Relaxed point defects in HgIn4As4Se (R3m)

Each is one defect in a periodic cell, named by the atoms that it adds and removes. Nearby atoms may have rearranged, and its site needn't be the most stable one. Unless it was free, the lattice is the bulk crystal's, which may come from another functional.

One interstitial N atom (As28Hg7In28NSe7, charge -3), loosely relaxed in r2SCAN+rVV10:
71
Lattice="-8.6085 -7.4552 0 2.1521 -11.1828 0 0 -2.4851 17.6427" pbc="T T T"
Hg -0.022 -7.452 0.023
Hg -4.285 -7.404 0
As -6.455 -18.635 2.529
As -6.444 -11.184 2.482
As -2.153 -11.204 2.506
As -4.296 -14.906 2.555
As -0.023 -7.453 2.577
As -4.316 -7.434 2.573
As -2.155 -3.732 2.552
In -6.459 -16.156 3.388
In -4.307 -12.418 3.408
In 0.018 -12.427 3.398
In -6.457 -8.73 3.391
In -2.168 -8.737 3.39
In 0.036 -4.962 3.394
In -4.297 -4.966 3.48
As -6.465 -16.122 6.016
As -4.32 -12.392 6.034
As 0.034 -12.414 6.022
As -6.476 -8.738 6.022
As -2.162 -8.74 6.017
As 0.042 -4.963 6.023
As -4.301 -4.969 6.11
In -4.343 -17.443 6.895
In -2.143 -13.614 6.897
In 0.018 -9.94 6.943
In -2.084 -6.253 6.884
In -6.425 -13.67 7.004
In -4.31 -9.928 7.012
In -0.003 -2.508 7.007
As -4.51 -17.5 9.472
As -2.131 -13.453 9.471
As -1.988 -6.334 9.462
As -6.2 -13.689 9.626
As 0.013 -9.912 9.578
As -4.39 -9.675 9.629
As -0.183 -2.693 9.624
In -2.248 -11.02 10.342
In -6.545 -18.835 10.359
In -6.45 -11.166 10.361
In 0.198 -7.415 10.382
In -3.944 -15.107 10.535
In -2.499 -3.96 10.55
In -4.331 -7.051 10.554
N -2.156 -16.155 11.245
As -6.442 -18.575 13.033
As -6.468 -11.187 13.047
As -2.122 -11.237 13.024
As -0.08 -7.466 13.05
As -4.436 -14.82 13.175
As -4.348 -7.606 13.18
As -2.03 -3.669 13.183
In -2.162 -16.163 13.413
In -6.524 -16.107 13.941
In -4.309 -12.368 13.936
In 0.076 -12.394 13.927
In -2.181 -8.794 13.919
In -6.524 -8.744 13.95
In 0.042 -5.005 13.949
Se -2.154 -16.169 16.307
Se -2.128 -8.668 16.542
Se -6.454 -16.214 16.563
Se -4.264 -12.372 16.559
Se -0.039 -12.401 16.551
Se -6.486 -8.685 16.572
Se 0.002 -5.001 16.571
Hg -6.413 -13.694 17.547
Hg -4.147 -17.325 17.63
Hg -2.155 -13.842 17.576
Hg 2.124 -13.666 17.601
Hg -2.292 -6.131 17.627

One interstitial N atom (As28Hg7In28NSe7, charge -1), loosely relaxed in r2SCAN+rVV10:
71
Lattice="-8.6085 -7.4552 0 2.1521 -11.1828 0 0 -2.4851 17.6427" pbc="T T T"
Hg -4.274 -15.059 0.017
Hg -2.32 -11.142 0.004
Hg -6.32 -10.965 0.045
Hg -8.443 -7.325 0.066
Hg -3.262 -6.949 0.125
Hg -2.093 -3.437 0.081
As -4.35 -8.194 1.982
As -4.455 -14.806 2.569
As -2.239 -11.235 2.574
As 1.768 -11.208 2.572
As -6.588 -10.912 2.613
As 0.024 -7.399 2.552
As -2.376 -3.999 2.572
N -5.39 -6.995 2.862
In -2.138 -8.677 3.324
In -6.522 -16.185 3.408
In -0.261 -12.687 3.409
In -4.479 -12.301 3.378
In -0.024 -4.916 3.37
In -4.661 -5.106 3.479
In -6.819 -8.412 3.615
As -4.357 -12.418 6.032
As -2.201 -8.692 6
As -0.066 -4.969 6.041
As -6.505 -16.154 6.062
As -0.073 -12.453 6.051
As -4.38 -4.997 6.109
As -6.552 -8.701 6.196
In -6.5 -13.659 6.899
In -2.215 -13.688 6.934
In -0.054 -9.955 6.89
In -4.326 -9.95 6.908
In -2.195 -6.237 6.93
In -4.374 -17.398 7.014
In -0.093 -2.523 6.994
As -6.466 -13.63 9.538
As -0.026 -9.939 9.547
As -4.359 -17.389 9.638
As -2.189 -13.666 9.574
As -4.331 -9.933 9.56
As -2.19 -6.219 9.577
As -0.064 -2.486 9.628
In -2.167 -11.185 10.436
In 0.015 -7.446 10.382
In -6.501 -18.644 10.51
In -4.336 -14.899 10.454
In -6.481 -11.167 10.459
In -4.34 -7.466 10.46
In -2.202 -3.75 10.482
As 0.016 -7.457 13
As -4.321 -14.952 13.08
As -6.466 -11.194 13.096
As -2.172 -11.227 13.068
As -4.36 -7.478 13.101
As -2.171 -3.729 13.119
As -6.469 -18.654 13.161
In -2.153 -8.722 13.788
In -4.317 -12.495 13.944
In -0.008 -5.001 13.938
In -6.473 -16.159 13.982
In -2.15 -16.184 13.96
In -0.014 -12.429 14.009
In -6.476 -8.743 14.058
Se -1.561 -8.292 16.268
Se -4.262 -12.208 16.49
Se 0.06 -4.834 16.543
Se -2.175 -16.131 16.555
Se -6.281 -16.013 16.573
Se -0.011 -12.432 16.603
Se -6.227 -8.801 16.639
Hg 0.269 -9.95 17.638

One interstitial N atom (As28Hg7In28NSe7, charge +1), loosely relaxed in r2SCAN+rVV10:
71
Lattice="-8.6085 -7.4552 0 2.1521 -11.1828 0 0 -2.4851 17.6427" pbc="T T T"
Hg -2.22 -11.197 -0.001
Hg -6.464 -10.818 0.084
As -6.033 -18.459 2.333
As -4.729 -7.294 2.345
As -4.322 -14.894 2.447
As -6.427 -11.627 2.514
As -1.97 -11.205 2.548
N -6.449 -8.017 2.481
As -0.201 -7.582 2.527
As -2.132 -3.703 2.552
In -2.494 -8.743 3.326
In -6.479 -16.062 3.398
In -4.071 -12.525 3.414
In 0.356 -12.387 3.371
In -0.109 -5.144 3.425
In -4.35 -4.879 3.414
In -6.471 -9.539 3.942
As -6.481 -16.121 6.025
As -4.284 -12.419 6.045
As 0.045 -12.406 6.015
As -2.208 -8.689 5.986
As -4.296 -4.95 6.036
As -0.017 -4.975 6.058
As -6.469 -8.745 6.349
In -4.312 -17.328 6.894
In -6.443 -13.651 6.917
In -2.115 -13.655 6.908
In -0.026 -9.925 6.873
In -2.159 -6.236 6.924
In -4.221 -9.991 7.046
In -0.08 -2.544 7.058
As -4.307 -17.363 9.535
As -6.45 -13.645 9.545
As -0.021 -9.906 9.517
As -2.143 -13.643 9.552
As -4.286 -9.935 9.648
As -2.156 -6.193 9.553
As -0.027 -2.478 9.661
In -6.467 -18.592 10.401
In -4.291 -14.89 10.425
In -4.301 -7.429 10.42
In 0.011 -7.439 10.41
In -6.451 -11.188 10.451
In -2.118 -11.183 10.462
In -2.176 -3.734 10.474
As -6.472 -18.597 13.04
As 0.01 -7.435 13.046
As -4.317 -14.892 13.07
As -6.453 -11.16 13.085
As -2.153 -11.17 13.088
As -4.304 -7.41 13.05
As -2.154 -3.715 13.104
In -6.459 -16.145 13.939
In -2.157 -16.129 13.923
In -4.302 -12.422 13.924
In 0.016 -12.409 13.907
In -6.458 -8.659 13.852
In -2.147 -8.671 13.864
In 0.018 -4.969 13.91
Se -6.473 -8.652 16.44
Se -2.159 -16.133 16.526
Se -6.436 -15.957 16.539
Se -4.28 -12.329 16.544
Se -0.112 -12.314 16.502
Se -2.037 -8.604 16.468
Se -0.03 -4.891 16.525
Hg -4.363 -17.378 17.504
Hg 2.019 -13.528 17.459
Hg -4.185 -9.744 17.474
Hg 0.152 -9.819 17.639
Hg -2.158 -6.167 17.638

One interstitial N atom (As28Hg7In28NSe7, charge +3), loosely relaxed in r2SCAN+rVV10:
71
Lattice="-8.6085 -7.4552 0 2.1521 -11.1828 0 0 -2.4851 17.6427" pbc="T T T"
Hg -6.434 -11.353 0.03
Hg -0.024 -0.072 0.03
As -3.952 -7.105 2.207
As -2.197 -4.161 2.279
As -4.678 -14.817 2.463
As -2.193 -11.228 2.489
As -6.379 -10.866 2.538
As -0.003 -7.36 2.49
As 1.988 -11.324 2.573
N -3.487 -5.395 2.692
In -0.17 -12.718 3.431
In -4.391 -12.337 3.438
In -2.016 -8.753 3.389
In -6.335 -8.288 3.395
In 0.255 -4.928 3.428
In -6.661 -16.302 3.463
In -2.898 -15.809 3.982
As -0.074 -12.436 6.048
As -2.213 -8.674 5.997
As -6.479 -8.595 6.026
As -0.023 -4.897 6.027
As -6.523 -16.119 6.078
As -4.351 -12.372 6.063
As -4.398 -4.918 6.403
In -6.48 -13.63 6.932
In -4.362 -9.886 6.929
In -0.055 -9.935 6.903
In -2.124 -6.218 6.89
In -0.016 -2.42 6.904
In -4.445 -17.402 7.106
In -2.214 -13.544 7.071
As -0.04 -9.924 9.538
As -2.172 -6.193 9.529
As -0.026 -2.443 9.539
As -6.486 -13.625 9.554
As -4.336 -9.903 9.555
As -4.372 -17.373 9.701
As -2.187 -13.628 9.664
In -6.482 -11.147 10.411
In -2.18 -11.138 10.438
In -4.313 -7.435 10.421
In -0.012 -7.445 10.388
In -2.15 -3.726 10.403
In -6.523 -18.636 10.471
In -4.347 -14.873 10.461
As 0.013 -7.442 13.026
As -2.158 -3.743 13.049
As -6.481 -18.629 13.108
As -4.319 -14.915 13.103
As -6.46 -11.179 13.054
As -2.153 -11.186 13.065
As -4.317 -7.46 13.069
In -2.13 -8.698 13.797
In -2.145 -16.171 13.885
In -6.47 -16.15 13.924
In -0.004 -12.456 13.876
In -4.3 -12.427 13.87
In -6.463 -8.713 13.887
In 0.004 -4.978 13.872
Se -1.959 -8.812 16.413
Se -6.321 -16.217 16.537
Se -2.053 -16.172 16.536
Se -4.307 -12.511 16.497
Se 0.04 -12.493 16.494
Se -6.463 -8.768 16.54
Se 0.125 -4.986 16.496
Hg -4.19 -9.984 17.175
Hg -2.002 -6.325 17.278
Hg -4.074 -17.512 17.598
Hg -2.121 -13.646 17.574
Hg 0.21 -10.077 17.592

One interstitial N atom (As28Hg7In28NSe7, charge -2, atomic moments summing to 0.7 μB), relaxed in r2SCAN+rVV10:
71
Lattice="-8.6085 -7.4552 0 2.1521 -11.1828 0 0 -2.4851 17.6427" pbc="T T T"
Hg 0.003 -7.431 0.011
As -6.461 -18.63 2.535
As -4.3 -14.902 2.54
As -6.458 -11.187 2.504
As -2.161 -11.191 2.522
As -4.319 -7.441 2.559
As -0.021 -7.446 2.569
As -2.161 -3.726 2.559
In -6.459 -16.15 3.381
In -4.313 -12.422 3.403
In 0.01 -12.421 3.399
In -6.463 -8.723 3.382
In -2.167 -8.72 3.398
In 0.017 -4.966 3.413
In -4.305 -4.969 3.455
As -6.477 -16.116 6.016
As -4.343 -12.387 6.031
As 0.019 -12.399 6.026
As -6.488 -8.735 6.016
As -2.181 -8.702 6.04
As -4.34 -4.952 6.096
As 0.001 -4.964 6.053
In -4.364 -17.442 6.88
In -2.161 -13.604 6.875
In 0 -9.922 6.932
In -2.153 -6.214 6.92
In -6.45 -13.667 6.991
In -4.323 -9.926 6.992
In -0.016 -2.498 6.987
As -4.516 -17.504 9.468
As -2.143 -13.442 9.461
As -2.066 -6.296 9.536
As -6.258 -13.695 9.617
As -0.027 -9.886 9.571
As -4.415 -9.716 9.617
As -0.173 -2.642 9.609
In -6.583 -18.786 10.377
In -3.962 -15.098 10.447
In -6.478 -11.175 10.379
In -2.264 -11.017 10.361
In 0.153 -7.406 10.431
In -2.452 -3.86 10.549
In -4.39 -7.137 10.569
N -2.126 -16.172 11.208
As -6.415 -18.621 13.039
As -2.093 -11.232 13.024
As -4.328 -14.877 13.1
As -6.426 -11.214 13.053
As -0.016 -7.48 13.087
As -4.311 -7.629 13.186
As -1.984 -3.671 13.173
In -2.064 -16.207 13.443
In -6.445 -16.155 13.907
In -4.253 -12.409 13.909
In -2.13 -8.797 13.946
In 0.085 -12.401 13.951
In -6.486 -8.773 13.969
In 0.083 -5.012 13.97
Se -2.141 -16.158 16.308
Se -6.431 -16.195 16.526
Se -4.272 -12.413 16.529
Se -0.036 -12.397 16.559
Se -6.479 -8.688 16.577
Se -2.132 -8.668 16.557
Se -0.001 -4.998 16.579
Hg -4.151 -17.315 17.616
Hg -2.155 -13.832 17.595
Hg -6.424 -13.697 17.576
Hg 2.126 -13.668 17.609
Hg -4.288 -9.928 17.629
Hg -2.293 -6.128 17.636

One interstitial N atom (As28Hg7In28NSe7, atomic moments summing to 0.6 μB), loosely relaxed in r2SCAN+rVV10:
71
Lattice="-8.6085 -7.4552 0 2.1521 -11.1828 0 0 -2.4851 17.6427" pbc="T T T"
Hg -6.35 -11.013 0.029
Hg -8.39 -7.318 0.041
Hg -2.098 -3.389 0.062
Hg -3.208 -6.906 0.16
As -4.307 -8.252 1.944
As -4.48 -14.858 2.527
As -2.214 -11.298 2.519
As -0.025 -7.39 2.513
As 1.88 -11.196 2.565
As -6.555 -10.969 2.608
As -2.372 -3.959 2.553
N -5.138 -7.138 3.088
In -6.567 -16.172 3.429
In -0.17 -12.65 3.418
In -4.449 -12.362 3.392
In -2.042 -8.824 3.371
In -0.042 -4.911 3.38
In -4.643 -5.071 3.473
In -6.763 -8.494 3.671
As -4.376 -12.422 6.034
As -2.237 -8.688 6.01
As -0.081 -4.96 6.037
As -6.534 -16.145 6.071
As -0.083 -12.442 6.057
As -4.411 -4.985 6.097
As -6.573 -8.697 6.247
In -6.522 -13.656 6.908
In -2.229 -13.676 6.931
In -4.354 -9.962 6.928
In -0.076 -9.949 6.91
In -2.218 -6.215 6.906
In -4.398 -17.379 7.026
In -0.12 -2.522 7.012
As -6.485 -13.627 9.54
As -4.371 -17.37 9.644
As -2.203 -13.662 9.57
As -4.34 -9.933 9.572
As -0.045 -9.933 9.557
As -2.205 -6.212 9.553
As -0.075 -2.48 9.637
In -2.181 -11.188 10.448
In -4.35 -7.457 10.444
In -0.008 -7.437 10.383
In -6.511 -18.635 10.501
In -4.351 -14.882 10.463
In -6.492 -11.167 10.458
In -2.216 -3.748 10.473
As -0.003 -7.44 13.003
As -4.33 -14.924 13.092
As -0.033 -14.904 13.109
As -6.479 -11.179 13.097
As -2.181 -11.215 13.084
As -4.366 -7.46 13.085
As -6.48 -18.636 13.152
In -2.17 -8.71 13.785
In -2.164 -16.171 13.945
In -0.02 -4.983 13.932
In -6.485 -16.141 13.961
In -4.332 -12.465 13.957
In -0.017 -12.425 13.995
In -6.481 -8.722 14.03
Se -1.561 -8.265 16.27
Se -2.182 -16.113 16.545
Se -4.292 -12.18 16.519
Se 0.068 -4.825 16.543
Se -6.303 -16.027 16.566
Se 0.014 -12.461 16.598
Se -6.185 -8.792 16.615
Hg -4.275 -17.534 17.604
Hg -2.327 -13.6 17.587
Hg 0.246 -9.986 17.589

One interstitial N atom (As28Hg7In28NSe7, charge +2, atomic moments summing to 0.6 μB), loosely relaxed in r2SCAN+rVV10:
71
Lattice="-8.6085 -7.4552 0 2.1521 -11.1828 0 0 -2.4851 17.6427" pbc="T T T"
Hg -6.422 -11.333 0.029
Hg -0.017 -0.054 0.032
As -3.94 -7.128 2.241
As -2.181 -4.138 2.283
As -4.672 -14.825 2.478
As -2.181 -11.231 2.51
As -6.365 -10.868 2.543
As -0.016 -7.37 2.521
As 1.996 -11.336 2.577
N -3.449 -5.408 2.714
In -6.683 -16.306 3.436
In -0.17 -12.739 3.414
In -4.386 -12.336 3.426
In -2.062 -8.745 3.393
In -6.317 -8.28 3.373
In 0.201 -4.894 3.385
In -2.876 -15.827 3.958
As -0.064 -12.445 6.038
As -2.201 -8.68 6.01
As -6.469 -8.615 6.011
As -0.008 -4.906 6.006
As -6.507 -16.137 6.059
As -4.346 -12.387 6.057
As -4.399 -4.93 6.385
In -6.485 -13.648 6.916
In -4.352 -9.9 6.924
In -0.045 -9.942 6.897
In -2.115 -6.21 6.87
In -0.009 -2.435 6.894
In -4.44 -17.425 7.09
In -2.206 -13.558 7.058
As -6.48 -13.633 9.543
As -0.033 -9.93 9.536
As -2.168 -6.195 9.517
As -0.018 -2.451 9.534
As -4.33 -9.909 9.552
As -4.365 -17.387 9.683
As -2.183 -13.634 9.654
In -6.474 -11.157 10.412
In -2.174 -11.147 10.438
In -4.306 -7.439 10.424
In -0.008 -7.447 10.387
In -2.145 -3.728 10.405
In -6.518 -18.642 10.473
In -4.346 -14.886 10.455
As 0.01 -7.441 13.024
As -6.486 -18.625 13.105
As -4.326 -14.908 13.092
As -6.459 -11.174 13.052
As -2.156 -11.179 13.063
As -4.312 -7.457 13.067
As -2.156 -3.737 13.052
In -2.128 -8.696 13.827
In -2.155 -16.164 13.883
In -6.471 -16.146 13.933
In -4.3 -12.424 13.882
In -0.01 -12.449 13.891
In -6.465 -8.704 13.885
In 0.008 -4.975 13.881
Se -1.98 -8.787 16.426
Se -6.34 -16.213 16.544
Se -2.084 -16.155 16.516
Se -4.303 -12.487 16.5
Se 0.032 -12.478 16.503
Se -6.473 -8.751 16.522
Se 0.115 -4.98 16.496
Hg -4.209 -9.962 17.252
Hg -2.032 -6.288 17.311
Hg -4.087 -17.505 17.613
Hg -2.126 -13.641 17.596
Hg 0.178 -10.054 17.624
